Relaxed structures: amorphous Ge47As14Sb8Te31

A learned potential made each cell by melting and quenching, and DFT then relaxed it at 0 K.

A cell of the glass, with its volume free (14 As, 47 Ge, 8 Sb and 31 Te atoms), relaxed in r2SCAN+rVV10:
100
Lattice="14.1904 0 0 0 14.1904 0 0 0 14.1904" pbc="T T T"
Ge 5.281 3.959 0.148
Ge 0.889 4.487 0.188
Te 5.389 9.192 0.324
Ge 7.929 10.006 0.255
As 11.616 11.769 0.268
Te 11.204 4.044 0.445
Ge 1.558 11.481 0.509
As 7.84 12.486 0.497
Ge 3.492 0.638 0.75
Ge 13.778 12.936 0.85
Ge 1.416 2.073 0.893
As 5.752 1.707 1.017
Te 3.293 5.468 1.007
Te 7.165 5.588 1.015
Te 0.408 9.142 0.97
Ge 8.808 3.647 1.861
Ge 3.238 12.619 1.972
Sb 11.707 6.695 2.139
Te 9.105 8.897 2.338
Ge 5.47 11.567 2.34
Te 10.469 0.64 2.431
Ge 10.663 11.035 2.497
Ge 12.391 3.113 2.641
Ge 8.91 12.739 2.7
Te 14.137 5.177 2.83
Ge 0.167 1.613 2.976
As 13.857 13.411 3.275
Ge 9.791 5.329 3.514
Ge 2.472 7.109 3.547
Te 5.219 7.533 3.475
Sb 12.974 10.446 3.806
Te 5.448 14.167 3.965
Ge 2.047 12.861 4.159
Te 2.071 9.986 4.433
Ge 4.822 10.072 4.359
Ge 9.455 1.814 4.727
As 11.207 3.686 4.716
Te 6.505 3.774 4.725
Te 12.025 8.032 4.769
Ge 7.962 13.715 4.816
Ge 0.585 2.867 5.106
As 8.947 6.992 5.225
Sb 3.097 3.801 5.264
Ge 6.569 6.354 5.685
As 2.653 6.355 5.999
Ge 4.767 12.501 5.96
Ge 6.283 9.252 6.371
Te 12.893 11.652 6.455
Te 10.766 0.339 6.645
Te 0.545 0.615 6.634
As 0.208 6.399 6.575
Te 7.44 11.744 6.629
As 7.384 2.418 6.804
Ge 12.922 2.842 6.88
Sb 1.537 10.639 7.177
Te 10.153 5.718 7.264
Sb 11.015 9.84 7.556
Ge 3.28 3.257 7.903
Ge 8.078 4.383 8.13
As 5.956 5.609 8.076
Ge 0.701 8.267 8.131
Te 4.391 10.056 8.14
As 14.181 4.683 8.371
Te 4.434 13.974 8.416
Ge 5.479 2.247 8.452
Te 8.244 8.649 8.71
Sb 8.937 14.09 8.698
Sb 1.94 1.156 8.993
Ge 10.189 11.778 9.319
Ge 2.233 4.95 9.361
As 12.795 8.847 9.407
Ge 11.909 4.987 9.59
Ge 2.212 7.369 9.884
Ge 6.529 7.082 9.95
Ge 4.439 8.447 10.204
Ge 8.469 3.375 10.319
Te 1.56 11.528 10.292
Te 12.238 12.848 10.493
Ge 10.111 1.543 10.576
Ge 8.652 10.365 10.669
Te 12.497 2.696 10.762
As 6.289 2.346 10.866
Ge 12.532 6.967 11.096
Ge 13.439 10.617 11.076
Te 6.517 11.829 11.098
Te 2.376 3.523 11.572
Sb 5.027 4.543 11.717
Te 9.358 5.169 11.905
Te 0.806 7.364 12.067
Ge 4.788 10.108 12.09
Ge 7.301 6.794 12.429
Te 3.662 14.044 12.42
Ge 8.96 8.78 12.529
Ge 2.84 11.562 12.577
Ge 9.675 12.519 12.884
Ge 6.64 0.38 13.129
As 11.259 7.89 13.08
Te 9.661 1.007 13.157
Ge 12.713 9.836 13.395
Te 13.967 0.772 13.476

A cell of the glass, with its volume free (14 As, 47 Ge, 8 Sb and 31 Te atoms), relaxed in r2SCAN+rVV10:
100
Lattice="14.2385 0 0 0 14.2385 0 0 0 14.2385" pbc="T T T"
As 12.034 9.117 0.048
Te 8.181 9.097 0.208
As 1.326 10.526 0.459
Ge 4.984 1.087 0.795
As 4.895 12.174 1.182
Te 1.433 14.209 1.318
Te 2.894 8.612 1.363
Ge 13.092 3.907 1.609
Te 9.144 3.989 1.737
Sb 11.233 5.944 1.832
Ge 1.027 6.789 1.798
Ge 13.557 10.057 1.773
Ge 13.092 13.858 1.756
Te 5.589 3.525 1.917
Ge 2.57 11.896 2.04
Ge 1.233 4.252 2.453
Ge 7.817 8.685 2.74
Te 12.103 1.787 2.972
Ge 3.323 2.538 3.012
Ge 12.938 11.893 3.28
Te 9.35 12.822 3.279
As 6.654 6.642 3.414
Te 13.702 8.096 3.464
Te 5.813 10.217 3.502
Ge 8.552 5.212 4.009
Te 3.158 6.736 4.076
Ge 9.864 8.772 4.182
Ge 10.904 11.053 4.432
Ge 2.474 11.289 4.43
As 10.693 6.416 4.454
Ge 7.186 12.204 4.538
As 5.557 14.053 4.676
As 1.27 0.513 4.929
Te 0.022 4.497 4.898
Ge 0.396 12.43 5.029
Te 4.205 3.673 5.321
Ge 2.676 8.98 5.28
Ge 13.419 1.91 5.558
Ge 7.662 3.443 5.551
Ge 6.608 7.404 5.767
Ge 3.982 12.568 5.922
As 8.438 9.009 6.249
Te 10.234 2.853 6.283
Ge 2.162 5.442 6.296
Ge 4.742 8.819 6.55
Ge 7.739 11.368 6.762
Ge 11.497 10.972 6.88
Ge 2.481 0.054 7.018
Te 6.506 0.591 7.01
Te 0.887 8.163 6.952
Ge 4.195 1.821 7.163
Ge 5.375 11.058 7.294
Ge 13.696 11.95 7.272
Te 7.151 5.415 7.423
Te 12.464 6.37 7.951
As 13.02 14.194 8.001
Ge 11.483 8.852 8.223
Sb 9.751 12.443 8.294
Ge 9.989 4.398 8.438
As 9.142 8.247 8.543
Sb 3.644 7.496 8.617
As 1.661 4.119 8.858
Ge 0.957 0.108 9.051
Sb 4.307 3.603 9.105
Ge 0.469 10.806 9.272
Ge 2.741 9.824 9.501
Te 4.569 11.68 9.638
Te 12.397 3.185 9.655
Te 8.661 10.395 9.946
Ge 11.763 13.374 10.006
Te 8.494 2.287 10.091
Ge 12.864 9.324 10.263
Ge 1.172 2.182 10.391
Ge 13.566 6.838 10.427
Te 6.051 7.844 10.36
Ge 10.887 1.339 10.819
Te 3.821 1.382 10.835
Sb 1.972 6.014 10.761
As 1.311 12.642 10.777
Ge 12.277 5.04 11.66
Te 9.9 6.071 11.849
Ge 13.369 12.822 11.837
Sb 5.877 4.858 11.871
Te 2.34 9.183 11.98
Ge 12.306 10.643 12.348
Sb 6.662 12.737 12.334
Ge 4.843 8.649 12.516
Sb 8.461 3.723 12.671
As 0.648 2.065 12.835
Ge 4.569 2.77 13.125
Te 3.917 12.982 13.058
Te 10.203 12.119 13.16
As 10.935 1.744 13.274
Ge 12.831 3.309 13.399
Te 2.211 4.101 13.473
Te 13.775 7.231 13.702
Ge 12.095 13.858 13.709
Ge 6.022 10.509 13.808
Te 4.914 6.446 13.997
Te 7.489 0.518 14.2

A cell of the glass, with its volume free (14 As, 47 Ge, 8 Sb and 31 Te atoms), relaxed in r2SCAN+rVV10:
100
Lattice="14.1713 0 0 0 14.1713 0 0 0 14.1713" pbc="T T T"
Ge 4.458 8.465 0.044
Te 7.602 4.558 0.065
Sb 1.494 10.951 0.193
Te 14.112 4.67 0.487
Te 3.657 5.85 0.888
Ge 13.019 7.474 0.994
Ge 1.889 13.449 0.971
Ge 13.195 10.273 1.097
Te 5.348 12.175 1.365
Te 6.739 8.619 1.511
Ge 6.901 0.239 1.575
As 10.696 2.881 1.625
Te 9.479 11.057 1.56
Sb 10.335 0.229 1.734
Ge 2.959 9.441 1.887
Te 4.768 1.949 2.092
Te 10.456 7.133 2.16
Ge 5.862 6.228 2.385
Ge 12.95 3.409 2.516
Ge 6.847 3.853 2.748
Te 0.966 8.193 3.096
Ge 13.2 11.657 3.283
Ge 1.814 14.141 3.346
Ge 10.158 9.408 3.454
Ge 9.233 3.135 3.592
Te 2.221 4.314 3.562
Ge 12.192 13.893 3.563
Ge 13.993 1.413 3.678
Ge 7.432 13.172 3.85
Te 4.342 9.973 4.109
As 12.722 5.262 4.15
Ge 4.732 7.402 4.345
Ge 3.914 0.838 4.384
Te 1.265 11.926 4.648
Ge 2.404 6.712 4.699
As 8.744 0.947 4.84
As 8.26 8.999 5.006
Ge 11.852 10.445 4.968
Ge 10.897 4.048 5.201
As 5.278 13.134 5.21
Ge 10.884 0.014 5.625
Ge 0.417 4.43 5.568
Te 6.129 3.672 5.876
As 8.213 11.278 5.913
As 0.066 1.957 6.101
Sb 3.449 2.711 6.307
Te 12.445 8.295 6.377
Ge 11.825 2.149 6.542
Ge 10.574 11.916 6.571
Ge 9.821 8.084 6.747
Ge 7.535 1.65 6.877
Te 9.335 5.436 6.887
Ge 1 6.559 6.88
Sb 5.621 7.107 6.904
Sb 14.009 13.456 7.241
As 4.993 9.703 7.304
Ge 5.859 14.101 7.402
Ge 7.179 10.585 8.047
Te 1.519 9.576 8.07
Te 3.344 5.856 8.248
Te 2.454 13.123 8.187
Ge 3.943 1.129 8.468
As 9.057 1.754 8.905
As 11.434 2.52 8.931
Ge 11.14 5.01 8.909
Ge 13.541 5.923 9.017
Te 8.933 8.833 9.16
Sb 10.863 11.988 9.295
As 6.59 12.626 9.274
Ge 7.314 6.366 9.423
As 3.756 9.957 9.419
As 13.65 10.066 9.641
Sb 12.904 13.951 9.892
Te 5.851 3.8 9.953
Ge 8.79 13.564 9.976
Ge 3.657 7.66 10.255
Ge 13.816 7.821 10.679
Ge 8.158 3.093 10.783
Te 13.953 4.023 10.795
Ge 4.899 1.145 10.877
Te 9.453 5.419 10.96
Sb 0.302 11.974 11.407
Te 5.919 7.382 11.558
Te 3.742 12.747 11.695
Te 11.06 1.511 12.09
Te 1.851 7.43 12.098
Te 7.637 10.761 12.183
Te 3.153 2.471 12.432
Te 11.949 7.526 12.499
Ge 8.827 13.184 12.535
Ge 5.053 4.57 12.822
Ge 12.098 4.609 12.752
Te 11.997 11.486 12.999
Ge 8.588 2.301 13.112
As 6.904 0.546 13.221
Ge 5.126 10.973 13.156
Te 0.214 0.845 13.856
Ge 12.005 14.015 13.882
Ge 3.932 0.148 13.988
Ge 8.984 8.874 14.1

A cell of the glass, with its volume free (14 As, 47 Ge, 8 Sb and 31 Te atoms), relaxed in r2SCAN+rVV10:
100
Lattice="14.2385 0 0 0 14.2385 0 0 0 14.2385" pbc="T T T"
Ge 6.726 5.329 0.126
Ge 9.594 10.98 0.132
Ge 9.205 5.141 0.705
Te 10.557 13.7 0.688
Ge 12.118 7.721 1.04
Sb 1.654 9.432 1.052
Ge 11.723 10.113 1.122
Te 1.951 2.283 1.23
Ge 12.889 0.398 1.251
Te 6.511 13.586 1.272
Te 8.733 2.812 1.836
Sb 0.259 7.101 2.041
Te 12.581 2.873 2.114
Sb 6.058 3.521 2.051
Ge 4.47 0.85 2.273
Ge 6.138 10.409 2.281
As 10.531 6.357 2.418
As 8.523 11.162 2.46
Te 2.772 12.758 2.478
Ge 0.84 0.285 2.569
Te 6.611 7.708 2.766
Ge 8.844 13.685 2.904
Ge 11.878 10.405 3.534
Ge 8.962 7.651 3.799
Ge 1 10.582 3.797
Te 3.007 4.871 4
Te 3.134 8.947 4.091
Ge 10.69 4.383 4.183
Ge 9.605 9.941 4.263
Te 12.236 12.863 4.387
Sb 6.093 4.938 4.616
Te 13.384 8.546 4.578
Ge 5.05 10.76 4.641
Ge 4.691 0.889 4.798
Ge 0.416 0.966 5.008
Te 13.117 4.936 5.299
Sb 2.595 2.501 5.528
Te 6.64 2.386 5.793
Te 8.914 5.96 5.767
Te 7.569 13.132 5.828
Ge 3.758 6.678 5.981
As 10.573 1.762 6.142
Ge 4.845 12.892 6.105
Ge 12.998 2.501 6.231
Te 6.247 9.037 6.331
Ge 0.832 11.102 6.322
Ge 9.166 11.094 6.394
Ge 11.314 12.24 6.742
Te 1.487 13.614 6.936
Te 1.248 7.141 7.109
Sb 9.301 3.466 7.795
Ge 2.2 9.587 7.787
Ge 13.095 10.97 7.818
Ge 10.996 0.09 7.909
Ge 3.134 2.582 8.246
Ge 4.623 9.826 8.245
Te 4.583 4.888 8.253
Te 11.996 8.652 8.406
As 8.407 10.003 8.475
Ge 5.011 12.331 8.6
Ge 13.55 2.753 8.667
Sb 11.58 4.545 9.179
Ge 2.288 5.83 9.193
Ge 7.425 12.155 9.209
Te 5.492 1.176 9.333
Ge 12.841 0.528 9.527
Ge 9.151 13.934 9.451
Ge 8.054 1.87 9.707
As 1.355 3.6 9.807
As 1.079 9.305 9.948
Ge 13.534 12.351 9.859
Ge 10.414 10.03 9.997
As 5.257 8.305 10.078
Te 8.579 6.38 10.312
Ge 3.641 11.981 10.731
Ge 3.395 1.475 11.124
Sb 2.873 7.705 11.113
As 1.277 11.4 11.132
Ge 9.994 4.342 11.313
As 11.717 11.592 11.438
As 11.691 1.156 11.616
Te 13.759 6.433 11.559
Ge 9.862 8.211 11.629
As 10.123 13.487 11.671
Ge 5.033 10.14 11.75
Te 7.237 11.639 11.8
As 8.382 2.639 12.017
As 6.537 4.341 12.039
Ge 6.291 0.178 12.795
Te 3.709 13.551 12.831
Te 13.79 0.29 12.934
Ge 11.636 7.021 12.951
Te 4.685 2.77 13.122
As 11.091 4.719 13.433
Te 1.021 5.617 13.733
Te 8.391 8.469 13.821
Te 13.801 10.677 13.884
Ge 13.974 3.15 14.015
Te 4.537 6.843 14.07
Ge 5.712 9.206 14.052

A cell of the glass, with its volume free (14 As, 47 Ge, 8 Sb and 31 Te atoms), relaxed in r2SCAN+rVV10:
100
Lattice="14.0864 0 0 0 14.0864 0 0 0 14.0864" pbc="T T T"
Sb 10.865 11.03 0.242
Te 0.839 0.318 0.477
Te 1.657 7.365 0.494
Te 4.468 11.793 0.553
Ge 4.348 7.779 0.77
Ge 8.896 3.897 0.876
Ge 13.148 3.928 0.869
Ge 1.595 4.593 0.936
Te 5.681 1.952 0.96
Ge 10.981 5.209 1.05
Te 8.196 7.965 1.237
Ge 7.196 5.539 1.663
As 11.3 13.212 1.684
Te 11.994 9.032 1.932
Ge 3.854 0.142 2.29
Ge 1.046 11.038 2.284
Te 7.443 12.29 2.403
As 3.46 10.342 2.468
Te 9.155 2.133 2.824
As 12.784 2.197 2.75
Sb 13.755 13.374 2.853
As 3.453 4.248 3.149
Ge 4.678 7.439 3.289
Ge 11.079 5.721 3.437
Te 13.681 6.069 3.449
Ge 9.823 12.269 3.457
Ge 6.096 0.224 3.598
Ge 5.922 5.239 3.846
Ge 0.074 9.215 3.76
As 2.801 12.152 3.953
Ge 10.512 9.809 4.06
Ge 11.087 3.369 4.215
Te 6.463 9.113 4.214
Te 2.964 1.944 4.338
Ge 7.003 2.827 4.456
Ge 0.304 2.516 4.611
As 2.61 7.653 4.669
Ge 10.021 7.414 4.914
Ge 7.628 6.811 5.229
Ge 2.759 5.295 5.343
Te 12.622 10.848 5.411
Te 9.968 13.983 5.487
Ge 0.335 4.788 5.603
Sb 2.028 10.69 6.096
Te 5.806 13.09 6.096
Te 8.59 4.187 6.294
Ge 4.744 4.317 6.641
Ge 11.049 2.859 6.7
Sb 3.984 8.702 6.739
Te 13.866 1.389 6.934
Ge 5.91 1.762 6.855
As 8.955 10.316 6.916
Ge 11.409 7.146 6.964
Ge 8.243 12.662 6.988
Ge 12.503 4.946 7.209
Ge 12.447 9.32 7.602
Ge 12.418 13.221 7.605
Ge 7.485 7.257 7.662
Te 2.764 12.645 8.023
As 6.941 9.625 8.169
Te 3.718 2.359 8.354
Ge 2.17 8.048 8.669
As 10.639 10.656 8.713
Te 1.844 5.431 8.782
Te 5.672 5.763 8.769
Ge 9.712 7.068 8.754
Te 7.656 1.899 8.992
Ge 0.34 12.293 9.057
Ge 7.789 13.404 9.307
Ge 4.239 10.71 9.407
Ge 13.452 4.902 9.574
Sb 0.124 9.58 9.561
Te 11.509 0.68 9.658
Te 10.013 4.858 10.099
As 10.142 8.909 10.352
Ge 5.829 12.358 10.424
Ge 5.496 2.787 10.511
Ge 7.736 9.347 10.523
Ge 0.087 2.745 10.801
As 3.404 7.816 10.801
Sb 9.821 12.882 10.973
Te 1.169 13.672 11.157
Te 13.172 6.733 11.533
Sb 6.465 7.162 11.535
Te 4.874 0.368 11.692
As 3.212 10.078 11.676
Ge 1.646 6.501 12.026
As 7.198 11.176 12.109
As 8.651 5.624 12.186
Te 2.139 3.859 12.326
Te 13.045 11.022 12.588
Ge 12.931 13.964 12.589
Te 12.28 2.79 12.702
Ge 7.645 3.068 12.924
Te 9.159 0.702 13.045
Ge 5.34 9.616 13.014
Sb 10.338 7.225 13.543
Ge 1.481 11.812 13.757
Ge 6.672 13.796 13.802
Te 5.172 5.4 13.988

A cell of the glass, with its volume free (14 As, 47 Ge, 8 Sb and 31 Te atoms), relaxed in r2SCAN+rVV10:
100
Lattice="14.113 0 0 0 14.113 0 0 0 14.113" pbc="T T T"
Te 1.519 3.344 0.014
Ge 11.505 4.719 0.016
As 10.881 7.154 0.132
Te 3.384 0.042 0.154
As 7.423 8.921 0.159
Ge 7.51 5.01 0.256
Ge 9.371 3.464 0.436
Ge 11.86 12.11 0.407
Te 11.823 0.788 0.486
Ge 12.463 8.998 0.704
Ge 0.68 0.5 0.946
Te 4.156 6.372 1.049
Te 3.467 9.933 1.104
Ge 7.665 11.249 1.112
Ge 4.846 2.016 1.282
Ge 5.006 12.26 1.334
Te 7.06 0.553 1.603
Te 0.033 11.974 1.844
Ge 7.254 6.829 1.942
As 10.047 11.328 1.96
Ge 12.944 5.076 2.072
Te 14.106 7.395 2.079
Ge 9.706 7.137 2.338
Ge 1.034 3.962 2.511
Ge 9.666 3.191 2.904
Ge 11.113 1.151 3.01
Ge 3.222 5.246 3.192
Ge 2.231 10.871 3.27
Te 1.04 1.484 3.547
Te 6.909 9.922 3.463
As 10.95 5.259 3.634
Ge 9.899 13.195 3.565
Te 4.601 3.017 3.694
Ge 9.653 9.367 3.658
Te 4.137 12.777 3.928
Ge 7.702 0.098 4.133
Te 6.86 6.144 4.573
As 12.724 1.792 4.768
As 1.779 8.859 4.782
Ge 6.491 12.162 4.948
Sb 7.938 2.737 5.018
Sb 12.106 9.713 4.991
Ge 4.345 6.644 5.103
Ge 11.109 12.148 5.407
As 4.059 9.103 5.654
Te 1.025 12.788 5.718
Sb 1.236 4.499 5.962
Ge 12.762 13.813 6.121
Sb 9.823 5.572 6.185
Ge 0.346 10.293 6.21
Te 10.031 1.801 6.74
Te 8.339 9.233 6.752
Ge 3.639 5.247 6.979
Ge 10.711 8.061 6.974
Ge 9.595 11.493 7.207
Te 4.127 0.269 7.264
Ge 5.776 12.351 7.37
As 1.347 2.439 7.599
Te 13.774 6.139 7.627
Ge 11.531 3.974 7.738
Sb 5.445 3.411 7.926
Ge 3.37 9.056 8.062
Te 7.316 5.727 8.293
Te 8.032 13.343 8.393
As 12.442 14.04 8.527
Ge 13.239 2.27 8.629
Te 0.858 10.119 8.805
Ge 3.483 6.736 8.912
Ge 4.969 10.696 9.078
Ge 0.61 12.994 9.09
Te 10.995 10.993 9.389
Ge 2.77 0.243 9.56
Ge 1.739 3.726 9.684
Te 11.085 7.623 9.665
As 1.271 6.172 9.771
Ge 10.737 4.999 9.883
Ge 7.938 2.231 10.051
As 6.941 9.538 10.125
As 4.015 2.982 10.28
Ge 8.529 11.434 10.271
Ge 8.389 4.632 10.539
Te 10.336 1.424 10.94
As 5.464 6.692 10.88
Te 3.848 12.273 10.859
As 13.989 2.609 10.995
Te 12.711 4.894 11.696
Te 13.969 13.276 11.739
Ge 4.243 4.794 11.932
Te 3.786 8.441 11.927
Ge 12.152 11.321 12.085
Te 6.472 1.556 12.234
Ge 7.623 6.275 12.245
Sb 9.304 8.39 12.436
Sb 5.981 10.403 12.527
Te 13.974 9.275 12.587
Te 8.344 12.45 12.584
Sb 2.163 6.063 13.151
Ge 9.11 1.232 13.347
Ge 5.614 3.649 13.645
Ge 1.523 11.304 13.571
